Relaxed surfaces of TiSe2 (P-3m1)

Miller indices refer to the conventional cell with roughly a = 3.5 Å, c = 6.0 Å. A slab's termination, or an adsorbate's site, needn't be the most stable one. Unless it was free, the lattice is the bulk crystal's, which may come from another functional.

A (0001) slab with H added as an adsorbate (1 H, 12 Se and 6 Ti atoms), relaxed in r2SCAN with the first 9 atoms held:
19
Lattice="0 6.1457 0 -5.3223 3.0728 0 0 0 23.8809" pbc="T T F"
Se -1.774 1.024 6.005
Se -3.548 4.097 6.005
Se 0 4.097 6.005
Ti 0 0 7.531
Ti -1.774 3.073 7.531
Ti -3.548 6.146 7.531
Se -3.548 2.049 9.052
Se 0 2.049 9.052
Se -1.774 5.121 9.052
Se -1.716 1.04 12.309
Se 0 4.013 12.309
Se -3.606 4.112 12.309
Ti -1.923 3.141 13.796
Ti 0 5.957 13.798
Ti -3.399 6.214 13.796
Se 0 2.031 15.209
Se -1.774 5.103 15.39
Se -3.548 8.176 15.39
H 0 2.029 16.676

A (0001) slab with H added as an adsorbate (1 H, 12 Se and 6 Ti atoms), relaxed in r2SCAN with the first 9 atoms held:
19
Lattice="0 6.1457 0 -5.3223 3.0728 0 0 0 23.8809" pbc="T T F"
Se -1.774 1.024 6.005
Se -3.548 4.097 6.005
Se 0 4.097 6.005
Ti 0 0 7.531
Ti -1.774 3.073 7.531
Ti -3.548 6.146 7.531
Se -3.548 2.049 9.052
Se 0 2.049 9.052
Se -1.774 5.121 9.052
Se -3.514 4.142 12.281
Se -0.042 4.15 12.324
Se -1.771 7.146 12.322
Ti -1.746 3.01 13.818
Ti -5.184 3.18 13.751
Ti -3.609 6.242 13.818
Se -3.559 2.067 15.374
Se -0.012 2.07 15.374
Se -2.002 5.015 15.547
H -0.686 5.747 15.671

A (0001) slab with Cl added as an adsorbate (1 Cl, 12 Se and 6 Ti atoms), relaxed in r2SCAN with the first 9 atoms held:
19
Lattice="0 6.1457 0 -5.3223 3.0728 0 0 0 23.8809" pbc="T T F"
Se -1.774 1.024 6.005
Se -3.548 4.097 6.005
Se 0 4.097 6.005
Ti 0 0 7.531
Ti -1.774 3.073 7.531
Ti -3.548 6.146 7.531
Se -3.548 2.049 9.052
Se 0 2.049 9.052
Se -1.774 5.121 9.052
Se -1.724 1.053 12.304
Se 0 4.039 12.304
Se -3.599 4.126 12.304
Ti -1.919 3.157 13.801
Ti 0 5.978 13.801
Ti -3.403 6.23 13.801
Se 0 2.049 15.136
Se -3.548 2.049 15.385
Se -1.774 5.121 15.385
Cl 0 2.049 17.349

A (0001) slab with Cl added as an adsorbate (1 Cl, 12 Se and 6 Ti atoms), relaxed in r2SCAN with the first 9 atoms held:
19
Lattice="0 6.1457 0 -5.3223 3.0728 0 0 0 23.8809" pbc="T T F"
Se -1.774 1.024 6.005
Se -3.548 4.097 6.005
Se 0 4.097 6.005
Ti 0 0 7.531
Ti -1.774 3.073 7.531
Ti -3.548 6.146 7.531
Se -3.548 2.049 9.052
Se 0 2.049 9.052
Se -1.774 5.121 9.052
Se -1.794 1.036 12.251
Se -3.53 4.109 12.268
Se -0.001 4.075 12.268
Ti -5.304 3.062 13.732
Ti -1.769 3.058 13.813
Ti -3.533 6.149 13.813
Se -0.031 2.005 15.291
Se -3.56 2.055 15.307
Se -1.752 5.17 15.291
Cl -0.928 0.536 17.583

A (0001) slab (4 Se and 2 Ti atoms), relaxed in RPBE:
6
Lattice="3.5482 0 0 -1.7741 3.0728 0 0 0 23.9342" pbc="T T F"
Se 1.774 1.024 6.262
Ti 0 0 7.827
Se 0 2.049 9.391
Se 1.774 1.024 14.543
Ti 0 0 16.108
Se 0 2.049 17.672

A (0001) slab (12 Se and 6 Ti atoms), relaxed in RPBE with the first 9 atoms held:
18
Lattice="0 6.1457 0 -5.3223 3.0728 0 0 0 23.9342" pbc="T T F"
Se -1.774 1.024 5.012
Se -3.548 4.097 5.012
Se 0 4.097 5.012
Ti 0 0 6.577
Ti -1.774 3.073 6.577
Ti -3.548 6.146 6.577
Se -3.548 2.049 8.141
Se 0 2.049 8.141
Se -1.774 5.121 8.141
Se -1.774 1.187 13.437
Se -3.548 4.26 13.437
Se 0 4.26 13.438
Ti 0 0.163 15.001
Ti -1.774 3.235 15.001
Ti -3.548 6.308 15.001
Se -3.548 2.211 16.566
Se 0 2.211 16.565
Se -1.775 5.284 16.566

A (0001) slab with N added as an adsorbate (1 N, 12 Se and 6 Ti atoms), relaxed in r2SCAN with the first 9 atoms held:
19
Lattice="0 6.1457 0 -5.3223 3.0728 0 0 0 23.8809" pbc="T T F"
Se -1.774 1.024 6.005
Se -3.548 4.097 6.005
Se 0 4.097 6.005
Ti 0 0 7.531
Ti -1.774 3.073 7.531
Ti -3.548 6.146 7.531
Se -3.548 2.049 9.052
Se 0 2.049 9.052
Se -1.774 5.121 9.052
Se -1.684 1.02 12.367
Se -3.638 4.093 12.367
Se 0 4.115 12.371
Ti -1.841 3.167 13.746
Ti -3.481 6.24 13.746
Ti 0 0.026 14.133
Se -1.983 4.986 15.432
Se -3.339 8.059 15.432
Se 0 2.363 15.612
N 0 0.578 15.893

A (0001) slab with N added as an adsorbate (1 N, 12 Se and 6 Ti atoms), relaxed in r2SCAN with the first 9 atoms held:
19
Lattice="0 6.1457 0 -5.3223 3.0728 0 0 0 23.8809" pbc="T T F"
Se -1.774 1.024 6.005
Se -3.548 4.097 6.005
Se 0 4.097 6.005
Ti 0 0 7.531
Ti -1.774 3.073 7.531
Ti -3.548 6.146 7.531
Se -3.548 2.049 9.052
Se 0 2.049 9.052
Se -1.774 5.121 9.052
Se -3.565 4.112 12.338
Se -0.021 4.104 12.338
Se -1.743 1.006 12.363
Ti -1.828 3.076 13.782
Ti -3.578 6.191 13.782
Ti -5.262 3.038 13.949
Se -3.394 1.96 15.421
Se -0.117 2.175 15.537
Se -1.942 5.16 15.537
N -0.393 0.227 15.764

A (0001) slab with N added as an adsorbate (1 N, 12 Se and 6 Ti atoms), relaxed in r2SCAN with the first 9 atoms held:
19
Lattice="0 6.1457 0 -5.3223 3.0728 0 0 0 23.8809" pbc="T T F"
Se -1.774 1.024 6.005
Se -3.548 4.097 6.005
Se 0 4.097 6.005
Ti 0 0 7.531
Ti -1.774 3.073 7.531
Ti -3.548 6.146 7.531
Se -3.548 2.049 9.052
Se 0 2.049 9.052
Se -1.774 5.121 9.052
Se -1.774 1.024 12.016
Se -3.548 4.097 12.663
Se 0 4.097 12.663
N -1.774 1.024 13.901
Ti -0.089 0.051 14.141
Ti -1.774 2.971 14.141
Ti -3.46 6.197 14.141
Se -3.702 2.137 15.769
Se -1.774 4.944 15.769
Se -5.169 5.21 15.769

A (0001) slab (12 Se and 6 Ti atoms), relaxed in r2SCAN with the first 9 atoms held:
18
Lattice="0 6.1457 0 -5.3223 3.0728 0 0 0 23.8809" pbc="T T F"
Se -1.774 1.024 6.005
Se -3.548 4.097 6.005
Se 0 4.097 6.005
Ti 0 0 7.531
Ti -1.774 3.073 7.531
Ti -3.548 6.146 7.531
Se -3.548 2.049 9.052
Se 0 2.049 9.052
Se -1.774 5.121 9.052
Se -1.774 1.05 12.35
Se -3.548 4.123 12.35
Se 0 4.124 12.351
Ti 0 0.026 13.877
Ti -1.774 3.098 13.871
Ti -3.549 6.171 13.871
Se -3.548 2.074 15.401
Se 0 2.074 15.401
Se -1.774 5.147 15.401

A (0001) slab with H added as an adsorbate (1 H, 12 Se and 6 Ti atoms), relaxed in RPBE with the first 9 atoms held:
19
Lattice="0 6.1457 0 -5.3223 3.0728 0 0 0 23.9342" pbc="T T F"
Se -1.774 1.024 5.012
Se -3.548 4.097 5.012
Se 0 4.097 5.012
Ti 0 0 6.577
Ti -1.774 3.073 6.577
Ti -3.548 6.146 6.577
Se -3.548 2.049 8.141
Se 0 2.049 8.141
Se -1.774 5.121 8.141
Se -1.723 1.002 13.344
Se -3.469 4.143 13.298
Se -5.316 7.225 13.344
Ti -5.134 3.182 14.818
Ti -1.693 3.015 14.882
Ti -3.557 6.245 14.882
Se -3.507 2.067 16.473
Se -5.286 5.148 16.473
Se -1.963 5.012 16.651
H -0.646 5.773 16.786

A (0001) slab with H added as an adsorbate (1 H, 12 Se and 6 Ti atoms), relaxed in RPBE with the first 9 atoms held:
19
Lattice="0 6.1457 0 -5.3223 3.0728 0 0 0 23.9342" pbc="T T F"
Se -1.774 1.024 5.012
Se -3.548 4.097 5.012
Se 0 4.097 5.012
Ti 0 0 6.577
Ti -1.774 3.073 6.577
Ti -3.548 6.146 6.577
Se -3.548 2.049 8.141
Se 0 2.049 8.141
Se -1.774 5.121 8.141
Se -1.768 1.021 13.291
Se -3.549 4.105 13.258
Se -0.007 4.094 13.258
Ti -5.267 3.041 14.796
Ti -1.781 3.077 14.815
Ti -3.555 6.15 14.815
Se -3.545 2.047 16.411
H -0.768 0.443 16.532
Se -0.03 2.103 16.484
Se -1.836 5.12 16.484

A (0001) slab with H added as an adsorbate (1 H, 12 Se and 6 Ti atoms), relaxed in RPBE with the first 9 atoms held:
19
Lattice="0 6.1457 0 -5.3223 3.0728 0 0 0 23.9342" pbc="T T F"
Se -1.774 1.024 5.012
Se -3.548 4.097 5.012
Se 0 4.097 5.012
Ti 0 0 6.577
Ti -1.774 3.073 6.577
Ti -3.548 6.146 6.577
Se -3.548 2.049 8.141
Se 0 2.049 8.141
Se -1.774 5.121 8.141
Se -1.713 1.028 13.2
Se 0 3.995 13.2
Se -3.61 4.101 13.2
Ti -1.931 3.132 14.728
Ti 0 5.934 14.729
Ti -3.391 6.205 14.728
Se 0 2.017 16.156
Se -1.774 5.09 16.361
Se -3.548 8.163 16.361
H 0 2.017 17.638

A (0001) slab with OH added as an adsorbate (1 H, 1 O, 12 Se and 6 Ti atoms), relaxed in RPBE with the first 9 atoms held:
20
Lattice="0 6.1457 0 -5.3223 3.0728 0 0 0 23.9342" pbc="T T F"
Se -1.774 1.024 5.012
Se -3.548 4.097 5.012
Se 0 4.097 5.012
Ti 0 0 6.577
Ti -1.774 3.073 6.577
Ti -3.548 6.146 6.577
Se -3.548 2.049 8.141
Se 0 2.049 8.141
Se -1.774 5.121 8.141
Se -1.773 1.027 12.999
Se -3.547 4.1 13.336
Se -5.322 7.172 13.336
Ti -0.129 0.077 14.802
Ti -1.774 2.924 14.803
Ti -3.417 6.224 14.803
O -1.771 1.026 15.768
Se -4.074 2.355 16.599
Se -1.77 4.51 16.602
Se -4.788 5.428 16.602
H -1.771 1.025 16.744

A (0001) slab with OH added as an adsorbate (1 H, 1 O, 12 Se and 6 Ti atoms), relaxed in RPBE with the first 9 atoms held:
20
Lattice="0 6.1457 0 -5.3223 3.0728 0 0 0 23.9342" pbc="T T F"
Se -1.774 1.024 5.012
Se -3.548 4.097 5.012
Se 0 4.097 5.012
Ti 0 0 6.577
Ti -1.774 3.073 6.577
Ti -3.548 6.146 6.577
Se -3.548 2.049 8.141
Se 0 2.049 8.141
Se -1.774 5.121 8.141
Se -3.431 3.432 13.248
Se -1.539 6.416 13.281
Se -5.225 6.643 13.281
Ti -1.615 2.336 14.685
Ti -3.47 5.566 14.682
Ti -5.01 8.662 14.996
Se -5.184 4.702 16.384
Se -3.206 7.416 16.382
Se -2.239 4.125 16.55
O -0.538 5.007 16.971
H -0.763 5.788 17.515

A (0001) slab with S added as an adsorbate (1 S, 12 Se and 6 Ti atoms), relaxed in r2SCAN with the first 9 atoms held:
19
Lattice="0 6.1457 0 -5.3223 3.0728 0 0 0 23.8809" pbc="T T F"
Se -1.774 1.024 6.005
Se -3.548 4.097 6.005
Se 0 4.097 6.005
Ti 0 0 7.531
Ti -1.774 3.073 7.531
Ti -3.548 6.146 7.531
Se -3.548 2.049 9.052
Se 0 2.049 9.052
Se -1.774 5.121 9.052
Se -1.727 1.052 12.329
Se 0 4.042 12.329
Se -3.596 4.125 12.329
Ti -1.869 3.127 13.818
Ti 0 6.037 13.818
Ti -3.454 6.2 13.818
Se 0 2.049 15.339
Se -3.548 2.049 15.385
Se -1.774 5.121 15.385
S 0 2.049 17.424
